Relaxed structures: RbMgF3

In RbMgF3, a fraction x of the Rb atoms was replaced by Na. Every composition used one cell of 20 atoms with 4 of these sites, and the atoms and the lattice relaxed.

RbNaMg2F6 (P4/mmm), relaxed in PBE (VASP):
{"group": "P4/mmm", "cell": {"a": 5.719, "c": 4.018}, "sites": [["F", "2f", 0, 0.5, 0], ["F", "4k", 0.242, 0.242, 0.5], ["Mg", "2e", 0, 0.5, 0.5], ["Na", "1a", 0, 0, 0], ["Rb", "1c", 0.5, 0.5, 0]]}
